Relaxed structures: Li(110) on Ti2N(101) (anti-rutile structure)

The metal film is strained to fit the substrate, and the learned potential PET-MAD placed it. DFT then relaxed the substrate's upper half and the film's two nearest planes, with the rest of the film rigid.

The strained film alone (40 Li atoms), relaxed in r2SCAN+rVV10:
40
Lattice="0 4.9249 0 -17.3292 0 0 0 0 28.8766" pbc="T T F"
Li -14.733 0.103 16.082
Li -11.303 0.082 16.111
Li -7.784 0.073 16.124
Li -4.312 0.073 16.122
Li -0.886 0.105 16.055
Li -9.549 2.53 16.051
Li -6.056 2.535 16.081
Li -2.606 2.546 16.123
Li -16.433 2.565 16.155
Li -13.02 2.55 16.167
Li -16.463 4.877 18.443
Li -14.71 2.413 18.5
Li -11.238 2.416 18.488
Li -7.777 2.427 18.453
Li -4.332 2.415 18.464
Li -0.864 2.416 18.484
Li -12.996 4.868 18.46
Li -9.517 4.877 18.466
Li -6.037 4.896 18.48
Li -2.573 4.887 18.482
Li -14.724 0.074 20.91
Li -11.258 0.074 20.91
Li -7.792 0.074 20.91
Li -4.326 0.074 20.91
Li -0.861 0.074 20.91
Li -16.457 2.537 20.91
Li -12.991 2.537 20.91
Li -9.525 2.537 20.91
Li -6.059 2.537 20.91
Li -2.594 2.537 20.91
Li -16.457 0.074 23.367
Li -12.991 0.074 23.367
Li -9.525 0.074 23.367
Li -6.059 0.074 23.367
Li -2.593 0.074 23.367
Li -14.724 2.537 23.367
Li -11.258 2.537 23.367
Li -7.792 2.537 23.367
Li -4.326 2.537 23.367
Li -0.861 2.537 23.367

The substrate's slab alone (24 N and 48 Ti atoms), relaxed in r2SCAN+rVV10:
72
Lattice="0 4.9249 0 -17.3292 0 0 0 0 28.8766" pbc="T T F"
Ti -15.796 3.407 5.503
Ti -10.02 3.407 5.503
Ti -4.244 3.407 5.503
Ti -12.914 3.975 5.5
Ti -7.138 3.975 5.5
Ti -1.361 3.975 5.5
N -14.656 0.057 5.941
N -8.88 0.057 5.941
N -3.103 0.057 5.941
N -11.767 2.407 5.941
N -5.99 2.407 5.941
N -0.214 2.407 5.941
Ti -16.399 0.906 6.745
Ti -10.623 0.906 6.745
Ti -4.846 0.906 6.745
Ti -13.51 1.556 6.743
Ti -7.734 1.556 6.743
Ti -1.957 1.556 6.743
Ti -11.686 3.438 7.863
Ti -5.91 3.438 7.863
Ti -0.134 3.438 7.863
Ti -14.575 3.948 7.863
Ti -8.798 3.948 7.863
Ti -3.022 3.948 7.863
N -16.274 0.007 8.602
N -10.498 0.007 8.602
N -4.722 0.007 8.602
N -13.387 2.455 8.602
N -7.61 2.455 8.602
N -1.834 2.455 8.602
Ti -12.151 1.001 9.362
Ti -6.374 1.001 9.362
Ti -0.598 1.001 9.362
Ti -15.039 1.462 9.362
Ti -9.263 1.462 9.362
Ti -3.486 1.462 9.362
Ti -13.305 3.443 10.426
Ti -7.529 3.443 10.426
Ti -1.752 3.443 10.426
Ti -16.194 3.942 10.426
Ti -10.417 3.942 10.426
Ti -4.641 3.942 10.426
N -14.975 2.467 11.173
N -9.198 2.467 11.173
N -3.422 2.467 11.173
N -12.087 4.918 11.172
N -6.311 4.918 11.172
N -0.534 4.918 11.172
Ti -13.802 0.957 11.902
Ti -8.026 0.957 11.902
Ti -2.249 0.957 11.902
Ti -16.691 1.504 11.902
Ti -10.914 1.504 11.902
Ti -5.138 1.504 11.902
Ti -14.84 3.352 13.039
Ti -9.064 3.352 13.039
Ti -3.287 3.352 13.039
Ti -11.952 4.034 13.037
Ti -6.175 4.034 13.037
Ti -0.399 4.034 13.037
N -16.598 2.521 13.835
N -10.822 2.521 13.835
N -5.045 2.521 13.835
N -13.71 4.864 13.835
N -7.933 4.864 13.835
N -2.157 4.864 13.835
Ti -15.473 0.929 14.257
Ti -9.696 0.929 14.257
Ti -3.92 0.929 14.257
Ti -12.587 1.533 14.256
Ti -6.811 1.533 14.256
Ti -1.034 1.533 14.256

The strained film alone (40 Li atoms), relaxed in r2SCAN+rVV10:
40
Lattice="0 4.9249 0 -17.3292 0 0 0 0 28.8766" pbc="T T F"
Li -14.288 0.142 16.495
Li -10.822 0.142 16.495
Li -7.357 0.142 16.495
Li -3.891 0.142 16.495
Li -0.425 0.142 16.495
Li -16.021 2.604 16.495
Li -12.555 2.604 16.495
Li -9.09 2.604 16.495
Li -5.624 2.604 16.495
Li -2.158 2.604 16.495
Li -16.018 0.133 18.884
Li -12.553 0.133 18.884
Li -9.087 0.133 18.884
Li -5.621 0.133 18.884
Li -2.155 0.133 18.884
Li -14.286 2.595 18.884
Li -10.82 2.595 18.884
Li -7.354 2.595 18.884
Li -3.888 2.595 18.884
Li -0.422 2.595 18.884
Li -14.284 0.14 21.334
Li -10.818 0.14 21.334
Li -7.353 0.14 21.334
Li -3.887 0.14 21.334
Li -0.421 0.14 21.334
Li -16.017 2.602 21.334
Li -12.551 2.602 21.334
Li -9.085 2.602 21.334
Li -5.62 2.602 21.334
Li -2.154 2.602 21.334
Li -16.017 0.14 23.791
Li -12.551 0.14 23.791
Li -9.085 0.14 23.791
Li -5.62 0.14 23.791
Li -2.154 0.14 23.791
Li -14.284 2.602 23.791
Li -10.818 2.602 23.791
Li -7.353 2.602 23.791
Li -3.887 2.602 23.791
Li -0.421 2.602 23.791
